Relaxed structures: amorphous Ta54Al21W19Ti6 oxide

A learned potential made each cell by melting and quenching, and DFT then relaxed it at 0 K.

A cell of the glass, with its volume free (Al6O71Ta16Ti2W6), relaxed in r2SCAN+rVV10:
101
Lattice="11.1374 0 0 0 11.1374 0 0 0 11.1374" pbc="T T T"
O 7.457 2.052 0.05
Ta 4.19 8.42 0.109
Ti 10.682 10.665 0.2
O 3.71 10.352 0.392
O 8.711 10.191 0.582
O 0.658 7.108 0.722
O 10.366 1.241 0.796
Ta 9.091 2.546 1.049
O 5.347 1.327 1.157
O 5.843 9.506 1.29
O 1.755 2.399 1.436
Ta 7.75 8.903 1.411
O 7.892 5.446 1.456
O 3.811 4.857 1.607
O 0.001 9.675 1.566
O 3.483 7.821 1.725
O 9.283 7.96 2.097
Ta 4.8 11.021 2.054
W 11.124 7.786 2.207
O 3.07 0.292 2.69
O 8.313 1.198 2.676
O 9.558 3.398 2.657
W 2.359 2.03 2.989
O 6.743 7.509 3.037
Al 7.443 5.901 3.108
O 4.219 2.561 3.225
O 10.94 6.419 3.32
O 1.339 8.525 3.325
Ta 4.315 4.45 3.429
O 6.095 4.826 3.431
O 7.637 9.818 3.354
O 4.581 9.177 3.598
Ta 3.103 7.992 3.705
O 2.22 3.809 3.817
O 5.628 0.284 3.868
O 3.291 6.146 3.917
O 1.106 1.301 4.036
Al 6.268 8.853 4.041
W 8.651 0.16 4.08
O 10.17 10.343 4.263
Al 9.731 3.181 4.396
O 8.563 5.852 4.422
O 9.907 1.494 4.898
O 10.989 4.243 5.072
Al 0.161 0.365 5.215
O 8.222 3.335 5.319
Ta 10.097 5.995 5.449
O 4.154 4.458 5.489
O 7.653 0.29 5.58
Ta 2.056 4.734 5.566
O 0.973 6.365 5.62
O 2.794 8.2 5.589
O 1.263 10.09 5.63
W 5.549 0.289 5.726
O 10.309 7.9 5.686
O 6.088 9.414 5.712
O 3.742 0.336 5.815
O 5.861 2.018 6.146
Ta 0.958 8.25 6.349
O 1.956 3.356 6.711
Al 2.288 11.034 6.715
O 0.881 1.001 6.815
O 6.477 4.884 6.816
Ta 7.256 3.229 6.875
O 2.837 5.82 7.026
O 9.686 5.488 7.204
Ta 4.679 5.611 7.176
O 5.316 7.394 7.198
O 10.671 9.676 7.382
O 5.724 10.889 7.564
Al 1.205 2.351 7.908
Ta 6.04 9.039 7.862
O 8.655 3.143 8.088
O 1.162 7.736 8.11
O 7.909 8.944 8.225
O 2.863 10.229 8.156
O 0.086 3.372 8.691
O 6.221 2.667 8.759
W 9.591 9.62 8.757
O 4.625 5.064 8.909
O 2.389 1.62 8.965
Ta 9.785 4.491 8.999
O 9.563 0.107 9.383
O 8.019 5.466 9.521
O 5.311 8.95 9.537
O 10.817 6.019 9.594
Ta 2.9 0.04 9.765
O 4.818 0.76 9.868
Ti 1.13 6.991 9.896
O 10.488 8.801 10.053
O 2.303 5.601 10.229
O 2.681 8.268 10.254
W 5.735 2.251 10.417
O 1.181 10.882 10.484
O 3.949 3.004 10.6
Ta 3.932 4.872 10.84
O 9.584 3.749 10.853
Ta 7.032 5.833 11.004
O 5.106 6.587 11.002
O 5.955 4.185 11.062
O 7.454 7.734 11.12

A cell of the glass, with its volume free (Al6O68Ta16Ti2W5), relaxed in r2SCAN+rVV10:
97
Lattice="11.422 0 0 0 11.422 0 0 0 11.422" pbc="T T T"
O 5.88 1.935 0.039
O 3.519 10.238 0.033
O 7.807 4.091 0.137
Ti 1.645 6.306 0.372
O 3.53 6.776 0.49
O 1.361 2.845 0.609
Ta 5.354 6.832 0.557
Ta 1.715 9.993 0.611
Ta 9.613 10.937 0.7
Ta 9.444 5.374 0.831
O 8.381 9.371 0.79
O 11.153 9.931 0.752
Ta 6.091 3.562 0.894
O 6.076 10.677 1.014
O 11.291 5.948 1.229
O 1.682 0.242 1.537
Ta 2.783 1.837 1.569
O 4.083 3.422 1.564
O 8.481 6.812 1.558
O 5.57 5.358 2.018
O 6.058 7.893 2.039
O 4.335 0.685 2.08
O 2.078 5.225 2.053
O 2.215 8.929 2.08
O 9.141 4.248 2.237
O 9.275 0.353 2.299
O 6.739 2.949 2.497
Ta 7.819 8.359 2.51
Ta 3.84 5.018 2.831
O 11.372 3.688 3.072
Al 0.494 5.439 3.096
O 9.925 8.956 3.103
Ta 5.468 10.849 3.141
O 3.768 6.918 3.197
O 7.143 10.019 3.224
O 2.412 2.394 3.439
Al 8.079 3.564 3.434
O 1.102 7.143 3.445
Ta 2.73 8.334 3.835
O 4.17 9.647 3.831
O 10.382 6.289 3.856
Ti 9.587 0.776 4.135
O 7.948 7.61 4.193
W 11.047 8.147 4.232
O 11.385 1.169 4.398
O 8.818 2.324 4.364
Ta 0.844 2.841 4.395
O 7.74 4.964 4.404
O 4.004 4.673 4.621
O 1.069 9.247 4.617
O 5.922 0.302 4.685
O 1.384 4.839 4.704
Ta 8.793 6.214 5.187
O 8.764 11.136 5.265
Al 2.751 5.385 5.698
O 2.832 7.254 5.656
O 10.242 7.866 5.779
Al 7.138 11.123 5.917
O 9.931 4.811 6.12
O 0.456 3.025 6.376
O 7.028 3.443 6.376
O 6.766 9.511 6.474
O 7.803 6.844 6.648
O 7.09 0.852 7.288
Al 3.134 7.898 7.294
O 9.513 2.179 7.369
W 10.596 3.777 7.417
O 2.751 4.98 7.354
O 4.825 7.917 7.594
Ta 6.687 8.037 7.622
W 7.646 2.539 7.674
O 2.241 9.403 7.673
O 0.086 5.062 8.314
O 8.866 4.198 8.466
O 2.128 7.191 8.615
O 11.024 8.735 8.626
Al 1.774 5.461 8.675
O 6.695 6.354 8.801
O 7.611 8.985 9.023
O 0.292 2.587 9.081
O 6.721 3.183 9.127
W 1.216 8.916 9.13
Ta 7.539 5.008 9.693
O 5.743 10.945 9.853
O 1.281 10.466 10.096
O 1.731 5.214 10.448
O 8.896 6.06 10.472
Ta 7.114 9.838 10.614
O 8.465 11.22 10.594
W 0.032 2.58 10.828
O 6.004 8.213 10.908
O 5.78 5.234 10.961
O 1.377 8.061 10.973
O 10.357 3.905 11.082
O 3.348 1.473 11.194
Ta 4.83 0.254 11.345
O 10.628 1.078 11.315

A cell of the glass, with its volume free (Al6O71Ta16Ti2W6), relaxed in r2SCAN+rVV10:
101
Lattice="10.9743 0 0 0 10.9743 0 0 0 10.9743" pbc="T T T"
O 7.113 7.874 0.049
O 10.87 5.786 0.062
O 2.242 7.948 0.069
O 3.424 3.001 0.244
O 3.94 5.737 0.186
Ti 3.343 9.416 0.154
O 1.066 1.711 1.106
O 8.427 9.918 1.059
Ta 8.116 1.093 1.167
O 5.918 4.655 1.272
O 9.935 7.753 1.346
Ta 3.143 6.848 1.351
O 7.758 3.085 1.517
O 4.267 8.316 1.461
O 2.48 10.22 1.674
Ta 2.79 2.321 1.792
O 8.511 5.949 1.768
W 10.553 5.932 1.82
Ta 8.138 8.086 1.768
O 6.684 0.398 2.188
O 10.279 4.215 2.208
O 4.271 1.363 2.337
O 1.472 6.009 2.298
O 9.493 1.445 2.491
Ta 7.065 5.108 2.715
O 6.623 7.007 2.788
O 2.734 3.756 2.915
O 3.612 6.431 3.389
O 0.913 8.929 3.352
O 8.673 8.759 3.473
W 2.399 10.142 3.498
O 4.255 10.015 3.598
Ta 5.477 0.639 3.717
O 1.922 0.817 3.734
W 9.498 2.814 3.713
O 10.393 6.659 3.685
Al 2.334 5.19 3.8
O 8.314 4.213 3.949
O 6.184 2.472 3.971
O 0.145 3.183 4.295
O 5.987 5.182 4.349
Ta 10.341 8.436 4.414
Ti 5.121 6.849 4.548
O 6.873 10.78 4.764
O 10.529 10.454 4.916
O 9.042 1.806 5.103
O 6.12 8.225 5.254
O 2.474 9.268 5.27
O 4.374 0.946 5.358
O 1.839 4.69 5.424
Ta 5.938 3.41 5.616
O 4.231 3.912 5.774
O 4.281 6.572 6.045
O 8.942 8.639 5.957
Al 0.432 3.63 6.067
Ta 7.127 9.513 6.139
O 0.239 7.926 6.152
Ta 10.168 0.454 6.429
O 0.358 1.87 6.469
O 9.753 4.113 6.478
O 6.983 4.516 6.768
O 6.079 1.981 6.861
Al 2.9 4.17 6.932
Ta 1.761 9.124 6.966
O 8.363 0.124 7.126
Ta 4.132 0.977 7.263
O 5.894 10.348 7.387
O 3.119 2.48 7.51
O 0.059 10.036 7.545
O 2.786 10.64 7.505
O 1.161 4.302 7.646
Ta 9.597 7.907 7.743
Ta 8.535 4.31 7.831
Al 4.067 6.735 7.793
O 7.558 8.454 7.839
O 8.82 6.231 7.886
O 2.735 7.883 7.902
O 8.092 2.488 8.339
O 3.585 5.123 8.296
Ta 6.963 0.946 8.492
O 0.264 6.838 8.527
O 5.413 7.237 8.731
O 5.128 1.123 8.937
O 0.468 1.472 9.147
O 10.067 4.085 9.214
W 0.492 5.159 9.18
O 9.486 8.653 9.402
Ta 6.405 8.622 9.474
O 7.518 10.4 9.611
O 5.311 3.794 9.771
O 7.803 4.68 9.932
Al 3.627 4.383 10.023
O 4.858 9.513 10.103
O 1.856 4.583 10.159
O 2.584 0.035 10.259
Al 9.266 10.057 10.43
W 0.899 0.621 10.573
O 6.962 1.809 10.569
O 9.407 0.873 10.762
W 6.714 3.663 10.845
O 0.08 10.016 10.782

A cell of the glass, with its volume free (Al7O73Ta17TiW6), relaxed in r2SCAN+rVV10:
104
Lattice="11.6581 0 0 0 11.6581 0 0 0 11.6581" pbc="T T T"
O 1.273 7.916 0.043
O 10.033 6.893 0.084
O 10.355 3.816 0.346
O 10.709 9.517 0.399
O 5.112 0.866 0.46
O 5.03 9.802 0.53
Ta 6.937 1.175 0.565
W 7.216 4.416 0.582
O 5.503 5.24 0.638
Ta 3.75 11.151 0.805
O 8.041 2.768 0.911
O 2.131 10.192 0.943
O 2.105 5.921 1.3
Ta 0.652 9.109 1.278
O 3.615 3.771 1.483
O 4.005 7.566 1.501
O 0.171 1.818 1.622
O 7.607 11.449 1.581
Ta 1.932 2.441 1.671
Al 8.032 9.753 1.67
O 2.858 0.914 1.869
Al 10.723 3.15 1.917
Ta 4.062 5.756 1.969
O 7.873 5.166 2.087
Ti 5.105 8.886 2.158
O 0.425 4.22 2.349
O 6.834 8.664 2.292
O 6.206 1.843 2.628
O 0.485 7.651 2.578
O 4.171 10.448 2.803
Ta 1.057 5.889 2.933
O 9.29 9.583 2.866
O 0.366 10.322 2.953
O 9.542 3.405 3.14
O 5.437 6.071 3.177
O 2.23 2.788 3.579
O 2.922 5.581 3.605
Ta 8.808 4.982 3.923
O 10.43 6.019 3.872
Ta 10.575 10.079 4.065
W 6.34 2.27 4.327
O 6.958 3.91 4.334
O 4.95 8.55 4.255
O 7.679 6.445 4.571
O 2.956 0.29 4.804
Ta 3.815 10.263 4.831
O 1.089 6.143 4.926
Ta 5.858 6.972 4.893
O 4.73 2.258 5.139
O 9.953 11.529 5.061
O 7.52 1.239 5.189
Ta 2.693 2.2 5.224
Al 11.196 6.934 5.243
O 10.937 8.637 5.166
Al 2.819 5.61 5.539
O 9.122 4.304 5.688
O 4.616 5.885 5.657
O 2.686 9.255 5.85
O 0.973 1.662 5.95
O 2.693 3.9 6.017
O 5.037 10.8 6.108
Al 8.896 0.688 6.179
O 6.437 7.721 6.655
O 10.643 6.512 6.845
O 2.565 6.832 6.871
O 9.675 2.001 7.026
O 11.484 3.91 7.193
Ta 9.811 4.954 7.298
Ta 11.524 2.05 7.375
O 8.184 11.414 7.465
O 8.072 5.834 7.72
O 11.136 11.622 7.734
O 0.946 9.331 7.845
Al 4.479 10.999 7.769
O 3.187 0.557 7.941
W 2.482 8.313 7.862
O 3.902 9.371 8.225
W 7.089 7.288 8.328
O 5.749 11.511 8.814
O 7.004 9.13 8.853
W 11.327 10.293 8.938
O 0.905 1.978 8.993
Ta 7.492 10.943 9.084
O 9.887 4.461 9.169
O 5.81 6.565 9.188
O 2.324 7.477 9.419
Ta 2.652 1.409 9.528
O 3.958 2.773 9.498
O 8.66 7.497 9.559
O 11.126 8.46 9.649
O 9.508 10.255 9.572
O 0.589 11.068 10.149
O 7.634 0.53 10.593
O 0.507 5.51 10.573
O 3.134 0.031 10.683
Ta 10.381 5.178 10.819
O 3.367 5.348 10.776
W 9.642 8.435 10.797
O 8.141 5.181 10.976
Al 1.949 6.464 10.992
Ta 4.097 3.72 11.196
O 6.001 3.114 11.326
O 2.399 2.599 11.389
O 8.213 9.218 11.645

A cell of the glass, with its volume free (Al6O71Ta16Ti2W6), relaxed in r2SCAN+rVV10:
101
Lattice="11.5506 0 0 0 11.5506 0 0 0 11.5506" pbc="T T T"
O 8.345 0.406 0.365
O 6.297 4.865 0.626
O 3.961 3.643 0.816
O 6.088 1.912 1.075
O 10.558 3.646 1.172
O 4.918 7.203 1.442
Ta 1.69 11.463 1.385
O 1.56 1.752 1.544
O 11.487 10.848 1.539
O 1.872 4.748 1.692
W 6.512 6.645 1.669
Ta 7.748 1.22 1.93
Ta 0.661 3.391 1.95
Ta 5.538 3.517 1.86
O 8.876 9.946 1.945
O 8.553 5.897 2.231
O 7.449 3.094 2.694
O 7.167 8.065 2.663
O 2.875 10.903 2.686
O 9.488 1.218 2.801
O 6.142 5.26 3.012
O 6.888 11.545 2.989
Ta 10.335 10.632 3.199
O 4.596 3.077 3.441
Ta 8.137 4.759 3.551
Ta 7.22 9.693 3.644
O 5.154 9.75 3.552
O 0.422 3.027 3.747
O 11.319 9.239 3.874
O 9.668 3.828 4.034
O 11.307 0.379 4.254
O 8.851 10.4 4.392
Ta 10.375 2.065 4.504
W 3.847 10.601 4.466
O 4.288 0.769 4.616
O 2.209 10.035 5.049
O 7.982 5.689 5.208
O 8.709 1.692 5.307
Ta 4.354 2.7 5.28
O 6.929 8.982 5.318
Al 0.638 9.363 5.394
O 2.532 2.43 5.545
O 4.165 4.669 5.533
O 4.207 7.5 5.703
O 6.181 2.461 5.837
O 0.773 7.726 5.987
O 4.573 10.201 6.104
O 11.142 2.409 6.303
O 1.177 4.828 6.419
Al 1.282 3.084 6.506
W 4.498 6.084 6.617
O 11.226 10.226 6.606
O 6.87 11.495 6.707
Ta 7.619 1.597 6.868
Al 6.971 9.757 6.88
Ta 8.185 5.428 7.1
O 6.24 5.964 7.081
O 10.037 5.994 7.071
Ta 0.338 6.326 7.062
O 8.263 3.639 7.318
O 8.657 9.697 7.433
O 4.284 2.87 7.487
O 9.346 0.844 7.711
Ti 4.029 10.048 7.916
O 3.491 6.149 8.105
O 5.939 9.153 8.146
W 10.189 10.354 8.116
O 1.212 2.544 8.164
O 2.836 8.756 8.238
O 3.131 11.546 8.237
Ta 11.041 1.831 8.342
O 6.55 1.947 8.572
O 0.919 6.684 8.784
O 10.8 8.73 8.774
O 11.5 0.092 8.855
O 8.016 6.17 8.903
W 5.026 2.796 9.08
O 5.951 4.326 9.586
Ti 2.947 7.478 9.555
O 10.453 2.931 9.679
O 3.396 3.803 9.817
O 4.596 10.358 9.848
O 9.377 10.645 9.845
Al 5.736 9.054 9.911
Al 3.463 0.101 9.964
O 4.614 7.705 10.118
O 4.426 1.54 10.229
Ta 11.368 7.656 10.327
Ta 7.352 5.339 10.478
O 1.499 8.292 10.721
O 10.903 5.901 10.776
O 8.72 4.297 10.935
Al 10.548 4.152 10.996
O 2.653 6.085 10.964
O 7.073 9.45 10.979
O 0.952 3.65 11.122
O 2.325 11.327 11.223
W 2.597 4.382 11.317
O 10.081 8.635 11.357
O 7.312 6.961 11.538
Ta 8.732 10.046 11.493

A cell of the glass, with its volume free (Al6O68Ta16Ti2W5), relaxed in r2SCAN+rVV10:
97
Lattice="11.1163 0 0 0 11.1163 0 0 0 11.1163" pbc="T T T"
Ta 1.253 10.459 0.018
Al 9.411 0.266 0.055
W 6.678 1.954 0.073
O 4.047 7.088 0.142
O 0.023 5.174 0.324
O 8.515 5.206 0.299
Ta 8.478 8.529 0.347
O 4.96 1.699 0.406
O 3.01 10.81 0.369
O 11.112 0.594 0.503
Ta 1.454 3.789 0.543
O 7.941 0.933 0.856
O 2.728 5.241 0.878
O 0.836 8.911 0.891
O 2.526 2.262 1.145
O 6.833 3.304 1.281
O 9.482 9.861 1.281
O 9.698 7.392 1.36
Al 3.821 0.798 1.452
O 7.024 8.754 1.696
Al 8.062 4.439 1.778
Ti 3.481 6.892 2.025
O 5.183 10.955 2.216
O 9.267 3.332 2.412
O 0.739 3.473 2.368
O 4.937 5.796 2.423
O 1.287 7.141 2.518
Ta 10.84 8.468 2.499
O 4.174 8.434 2.601
Al 2.068 2.328 2.921
O 7.907 5.688 2.976
Ta 5.83 9.433 3
O 2.972 0.786 3.058
O 0.234 10.254 3.223
O 3.377 3.416 3.423
O 9.039 8.301 3.566
Ta 10.383 3.198 3.838
Ta 4.466 4.753 3.945
O 3.009 6.116 3.87
W 7.885 7.073 4.147
O 0.801 1.93 4.199
O 6.22 7.776 4.252
O 7.005 10.325 4.324
O 6.275 4.148 4.449
O 0.008 4.9 4.395
Ta 1.125 6.406 4.404
O 0.102 7.93 4.465
O 9.596 1.433 4.556
Al 3.418 0.354 4.671
Ta 11.103 0.125 4.799
O 6.84 1.696 4.951
O 4.442 10.069 5.032
O 8.944 3.836 5.142
O 9.527 10.197 5.188
O 3.943 1.843 5.488
O 1.873 11.031 5.451
Ta 8.044 0.147 5.574
W 7.339 3.285 5.699
O 8.338 6.525 5.712
O 4.255 4.861 5.845
O 1.734 6.368 6.201
O 4.302 7.505 6.478
O 11.001 0.097 6.829
Ta 4.152 9.368 6.805
O 8.172 1.866 6.932
Ta 3.38 5.991 7.111
Ta 3.49 2.188 7.245
O 6.846 4.09 7.243
O 7.655 10.387 7.218
O 2.444 3.914 7.304
O 2.342 9.111 7.265
O 3.572 0.161 7.446
O 10.558 2.935 7.642
Ta 1.53 10.86 7.587
O 1.802 1.643 8.148
O 5.383 9.388 8.188
O 4.872 2.651 8.293
O 4.776 5.412 8.431
Ti 8.916 2.616 8.52
Ta 0.919 3.607 8.551
Al 5.873 4.03 8.825
O 0.198 5.294 8.898
O 2.745 6.488 8.918
O 8.958 4.487 9.013
Ta 7.057 9.964 9.033
O 0.994 10.229 9.29
O 9.302 1.459 9.742
O 7.08 2.924 9.655
O 6.481 0.354 9.86
O 2.569 4.073 9.941
O 9.438 7.315 9.952
O 8.809 10.03 10.089
W 9.826 5.584 10.193
O 6.989 8.418 10.151
O 0.485 2.882 10.266
W 3.756 5.595 10.253
O 5.247 4.587 10.522
